Relaxed structures from a DFT study of chd adsorbed on Si-terminated tetragonal WSi2(112)

They can include metastable forms and reference structures, such as a clean host or a free molecule. Learned potentials proposed many of the starting structures, and made any amorphous part.

A slab (C6H8Si60W24), relaxed in rev-vdW-DF2 with the first 48 atoms held:
98
Lattice="12.8777 0 0 -3.2607 9.6582 0 0 0 25" pbc="T T F"
Si 3.079 3.092 6
Si 9.518 3.092 6
Si -0.154 6.311 6
Si 6.285 6.311 6
Si 3.051 9.531 6
Si 9.49 9.531 6
Si 5.51 2.3 6.67
Si 11.949 2.3 6.67
Si 2.276 5.519 6.67
Si 8.715 5.519 6.67
Si -0.957 8.739 6.67
Si 5.482 8.739 6.67
W 1.479 1.485 7.322
W 7.918 1.485 7.322
W 4.685 4.705 7.322
W 11.124 4.705 7.322
W 1.451 7.924 7.322
W 7.89 7.924 7.322
Si 3.887 0.671 7.973
Si 10.326 0.671 7.973
Si 0.654 3.89 7.973
Si 7.093 3.89 7.973
Si 3.86 7.109 7.973
Si 10.299 7.109 7.973
Si 3.085 3.098 8.643
Si 9.524 3.098 8.643
Si -0.148 6.317 8.643
Si 6.29 6.317 8.643
Si 3.057 9.537 8.643
Si 9.496 9.537 8.643
W 5.493 2.283 9.294
W 11.932 2.283 9.294
W 2.26 5.503 9.294
W 8.699 5.503 9.294
W -0.973 8.722 9.294
W 5.465 8.722 9.294
Si 1.462 1.468 9.946
Si 7.901 1.468 9.946
Si 4.668 4.688 9.946
Si 11.107 4.688 9.946
Si 1.435 7.907 9.946
Si 7.874 7.907 9.946
Si 3.893 0.676 10.616
Si 10.332 0.676 10.616
Si 0.66 3.896 10.616
Si 7.099 3.896 10.616
Si 3.866 7.115 10.616
Si 10.304 7.115 10.616
W 9.489 9.532 11.245
W 3.082 3.094 11.255
W 9.52 3.091 11.28
W -0.161 6.315 11.271
W 6.286 6.31 11.271
W 3.054 9.526 11.263
Si 5.511 2.298 11.878
Si 11.937 2.306 11.881
Si 2.276 5.523 11.874
Si 8.713 5.516 11.873
Si -0.944 8.723 11.881
Si 5.468 8.748 11.877
Si 1.464 1.47 12.738
Si 7.859 7.872 12.736
Si 7.892 1.458 12.791
Si 4.658 4.681 12.765
Si 11.128 4.668 12.788
Si 1.415 7.908 12.817
W 3.899 0.699 13.165
W 10.362 0.697 13.186
W 0.685 3.905 13.165
W 7.123 3.919 13.181
W 3.887 7.139 13.182
W 10.324 7.148 13.181
Si 9.437 9.474 13.781
Si 9.544 3.032 13.905
Si 3.06 3.073 13.878
Si -0.189 6.317 13.9
Si 6.282 6.254 13.892
Si 3.035 9.507 13.876
Si 5.545 2.324 14.369
Si 8.943 5.416 14.354
Si 2.283 5.567 14.356
Si 5.706 8.634 14.366
Si -0.584 2.133 14.542
Si -1.098 9.043 14.54
H 9.481 8.344 16.073
C -0.238 1.904 16.456
C -1.499 9.369 16.455
C 2.12 1.137 16.693
C 1.22 2.144 16.667
H 11.205 0.282 16.761
H 1.561 3.172 16.812
C -2.962 9.018 16.833
H 3.176 1.37 16.852
H -0.822 2.717 16.924
H -0.793 8.711 16.991
C 12.223 0.557 17.084
H 9.941 8.41 17.752
H 12.17 0.736 18.171

A slab (C6H8Si60W24), relaxed in rev-vdW-DF2 with the first 48 atoms held:
98
Lattice="12.8777 0 0 -3.2607 9.6582 0 0 0 25" pbc="T T F"
Si 3.079 3.092 6
Si 9.518 3.092 6
Si -0.154 6.311 6
Si 6.285 6.311 6
Si 3.051 9.531 6
Si 9.49 9.531 6
Si 5.51 2.3 6.67
Si 11.949 2.3 6.67
Si 2.276 5.519 6.67
Si 8.715 5.519 6.67
Si -0.957 8.739 6.67
Si 5.482 8.739 6.67
W 1.479 1.485 7.322
W 7.918 1.485 7.322
W 4.685 4.705 7.322
W 11.124 4.705 7.322
W 1.451 7.924 7.322
W 7.89 7.924 7.322
Si 3.887 0.671 7.973
Si 10.326 0.671 7.973
Si 0.654 3.89 7.973
Si 7.093 3.89 7.973
Si 3.86 7.109 7.973
Si 10.299 7.109 7.973
Si 3.085 3.098 8.643
Si 9.524 3.098 8.643
Si -0.148 6.317 8.643
Si 6.29 6.317 8.643
Si 3.057 9.537 8.643
Si 9.496 9.537 8.643
W 5.493 2.283 9.294
W 11.932 2.283 9.294
W 2.26 5.503 9.294
W 8.699 5.503 9.294
W -0.973 8.722 9.294
W 5.465 8.722 9.294
Si 1.462 1.468 9.946
Si 7.901 1.468 9.946
Si 4.668 4.688 9.946
Si 11.107 4.688 9.946
Si 1.435 7.907 9.946
Si 7.874 7.907 9.946
Si 3.893 0.676 10.616
Si 10.332 0.676 10.616
Si 0.66 3.896 10.616
Si 7.099 3.896 10.616
Si 3.866 7.115 10.616
Si 10.304 7.115 10.616
W 9.488 9.53 11.248
W 3.079 3.095 11.25
W 9.521 3.091 11.278
W -0.161 6.314 11.275
W 6.285 6.309 11.27
W 3.053 9.526 11.261
Si 5.511 2.297 11.875
Si 11.942 2.3 11.885
Si 2.274 5.519 11.874
Si 8.712 5.517 11.873
Si -0.952 8.727 11.879
Si 5.468 8.747 11.874
Si 7.862 7.878 12.734
Si 1.456 1.459 12.752
Si 7.891 1.457 12.79
Si 4.663 4.688 12.763
Si 11.128 4.669 12.781
Si 1.415 7.91 12.806
W 3.901 0.7 13.162
W 10.361 0.699 13.175
W 0.685 3.904 13.182
W 7.125 3.919 13.181
W 3.886 7.14 13.182
W 10.325 7.148 13.184
Si 3.073 3.091 13.848
Si 9.42 9.457 13.834
Si 9.546 3.031 13.898
Si -0.191 6.321 13.902
Si 6.285 6.259 13.892
Si 3.035 9.508 13.876
Si 5.542 2.33 14.364
Si 8.946 5.413 14.354
Si 2.259 5.596 14.359
Si 5.693 8.645 14.361
Si -0.618 2.139 14.541
Si -1.078 9.004 14.526
H 2.431 1.714 15.773
C -1.519 9.408 16.441
C -0.505 1.692 16.468
C 12.168 0.226 16.616
C -2.93 9.01 16.647
C 2.024 1.255 16.691
H 7.887 9.503 16.699
H 9.736 7.942 16.755
H 11.532 2.247 16.921
H 1.04 3.159 16.964
H -0.844 8.762 17.026
C 0.818 2.094 17.143
H 2.833 1.352 17.433
H 0.673 1.973 18.231

A slab (C6H8Si60W24), relaxed in rev-vdW-DF2 with the first 48 atoms held:
98
Lattice="12.8777 0 0 -3.2607 9.6582 0 0 0 25" pbc="T T F"
Si 3.079 3.092 6
Si 9.518 3.092 6
Si -0.154 6.311 6
Si 6.285 6.311 6
Si 3.051 9.531 6
Si 9.49 9.531 6
Si 5.51 2.3 6.67
Si 11.949 2.3 6.67
Si 2.276 5.519 6.67
Si 8.715 5.519 6.67
Si -0.957 8.739 6.67
Si 5.482 8.739 6.67
W 1.479 1.485 7.322
W 7.918 1.485 7.322
W 4.685 4.705 7.322
W 11.124 4.705 7.322
W 1.451 7.924 7.322
W 7.89 7.924 7.322
Si 3.887 0.671 7.973
Si 10.326 0.671 7.973
Si 0.654 3.89 7.973
Si 7.093 3.89 7.973
Si 3.86 7.109 7.973
Si 10.299 7.109 7.973
Si 3.085 3.098 8.643
Si 9.524 3.098 8.643
Si -0.148 6.317 8.643
Si 6.29 6.317 8.643
Si 3.057 9.537 8.643
Si 9.496 9.537 8.643
W 5.493 2.283 9.294
W 11.932 2.283 9.294
W 2.26 5.503 9.294
W 8.699 5.503 9.294
W -0.973 8.722 9.294
W 5.465 8.722 9.294
Si 1.462 1.468 9.946
Si 7.901 1.468 9.946
Si 4.668 4.688 9.946
Si 11.107 4.688 9.946
Si 1.435 7.907 9.946
Si 7.874 7.907 9.946
Si 3.893 0.676 10.616
Si 10.332 0.676 10.616
Si 0.66 3.896 10.616
Si 7.099 3.896 10.616
Si 3.866 7.115 10.616
Si 10.304 7.115 10.616
W 3.088 3.085 11.258
W 9.515 3.089 11.275
W -0.142 6.32 11.335
W 6.281 6.306 11.273
W 3.048 9.531 11.274
W 9.48 9.533 11.279
Si 5.5 2.291 11.878
Si 11.951 2.298 11.884
Si 2.243 5.516 11.934
Si 8.722 5.499 11.877
Si -0.959 8.738 11.88
Si 5.477 8.737 11.878
Si 7.887 1.453 12.733
Si 4.694 4.687 12.666
Si 1.444 7.913 12.725
Si 7.858 7.91 12.737
Si 1.423 1.477 12.786
Si 11.098 4.677 12.788
W 3.916 0.699 13.183
W 10.341 0.691 13.191
W 0.686 3.887 13.19
W 7.109 3.924 13.187
W 3.895 7.139 13.184
W 10.334 7.145 13.182
Si 3.089 3.053 13.823
Si 9.435 3.084 13.873
Si 6.215 6.297 13.888
Si 3.025 9.482 13.885
Si 9.421 9.567 13.903
Si -0.268 6.194 14.024
Si 5.681 2.222 14.392
Si 8.566 5.811 14.36
Si 5.483 8.835 14.369
Si -1.116 8.982 14.353
Si 11.735 2.605 14.496
Si 2.626 5.325 14.472
C 0.79 3.769 15.566
H 10.721 4.844 15.675
H 1.474 2.944 15.82
C 0.393 6.225 15.886
C 1.434 5.109 15.968
H 0.831 7.213 16.107
C -0.588 3.4 16.168
C -1.49 4.606 16.519
C -0.752 5.909 16.865
H -1.488 6.732 16.882
H -0.486 2.728 17.036
H 1.897 5.099 16.977
H 10.718 4.321 17.346
H -0.309 5.854 17.878

A slab (C6H8Si60W24), relaxed in rev-vdW-DF2 with the first 48 atoms held:
98
Lattice="12.8777 0 0 -3.2607 9.6582 0 0 0 25" pbc="T T F"
Si 3.079 3.092 6
Si 9.518 3.092 6
Si -0.154 6.311 6
Si 6.285 6.311 6
Si 3.051 9.531 6
Si 9.49 9.531 6
Si 5.51 2.3 6.67
Si 11.949 2.3 6.67
Si 2.276 5.519 6.67
Si 8.715 5.519 6.67
Si -0.957 8.739 6.67
Si 5.482 8.739 6.67
W 1.479 1.485 7.322
W 7.918 1.485 7.322
W 4.685 4.705 7.322
W 11.124 4.705 7.322
W 1.451 7.924 7.322
W 7.89 7.924 7.322
Si 3.887 0.671 7.973
Si 10.326 0.671 7.973
Si 0.654 3.89 7.973
Si 7.093 3.89 7.973
Si 3.86 7.109 7.973
Si 10.299 7.109 7.973
Si 3.085 3.098 8.643
Si 9.524 3.098 8.643
Si -0.148 6.317 8.643
Si 6.29 6.317 8.643
Si 3.057 9.537 8.643
Si 9.496 9.537 8.643
W 5.493 2.283 9.294
W 11.932 2.283 9.294
W 2.26 5.503 9.294
W 8.699 5.503 9.294
W -0.973 8.722 9.294
W 5.465 8.722 9.294
Si 1.462 1.468 9.946
Si 7.901 1.468 9.946
Si 4.668 4.688 9.946
Si 11.107 4.688 9.946
Si 1.435 7.907 9.946
Si 7.874 7.907 9.946
Si 3.893 0.676 10.616
Si 10.332 0.676 10.616
Si 0.66 3.896 10.616
Si 7.099 3.896 10.616
Si 3.866 7.115 10.616
Si 10.304 7.115 10.616
W 3.07 3.108 11.253
W 9.517 3.092 11.272
W -0.159 6.305 11.274
W 6.283 6.314 11.268
W 3.069 9.523 11.259
W 9.486 9.533 11.282
Si 5.506 2.315 11.891
Si 11.946 2.295 11.88
Si 2.277 5.514 11.874
Si 8.709 5.513 11.888
Si -0.957 8.724 11.883
Si 5.478 8.732 11.875
Si 1.457 1.475 12.752
Si 7.894 1.475 12.758
Si 4.656 4.676 12.79
Si 11.096 4.697 12.761
Si 1.407 7.913 12.787
Si 7.862 7.903 12.758
W 3.913 0.697 13.073
W 10.359 0.697 13.189
W 0.686 3.916 13.182
W 7.102 3.904 13.202
W 3.887 7.136 13.184
W 10.327 7.141 13.202
Si 3.05 3.035 13.878
Si 9.461 3.095 13.886
Si -0.201 6.346 13.9
Si 6.246 6.297 13.881
Si 2.994 9.548 13.851
Si 9.454 9.521 13.89
Si 11.857 2.502 14.38
Si 2.207 5.665 14.363
Si 8.664 5.66 14.377
Si 5.461 8.842 14.374
Si -1.064 9.166 14.514
Si 5.396 2.312 14.564
H 1.287 8.643 15.76
C -0.584 9.58 16.409
C 4.846 2.021 16.468
C 2.425 1.373 16.583
C 3.393 2.329 16.577
H 1.383 1.689 16.693
H 3.095 3.371 16.738
C 0.888 9.149 16.655
H 6.155 0.296 16.84
H 5.428 2.772 17.029
H -1.29 9 17.027
C 5.124 0.621 17.066
H 0.898 8.385 17.448
H 5.072 0.745 18.161
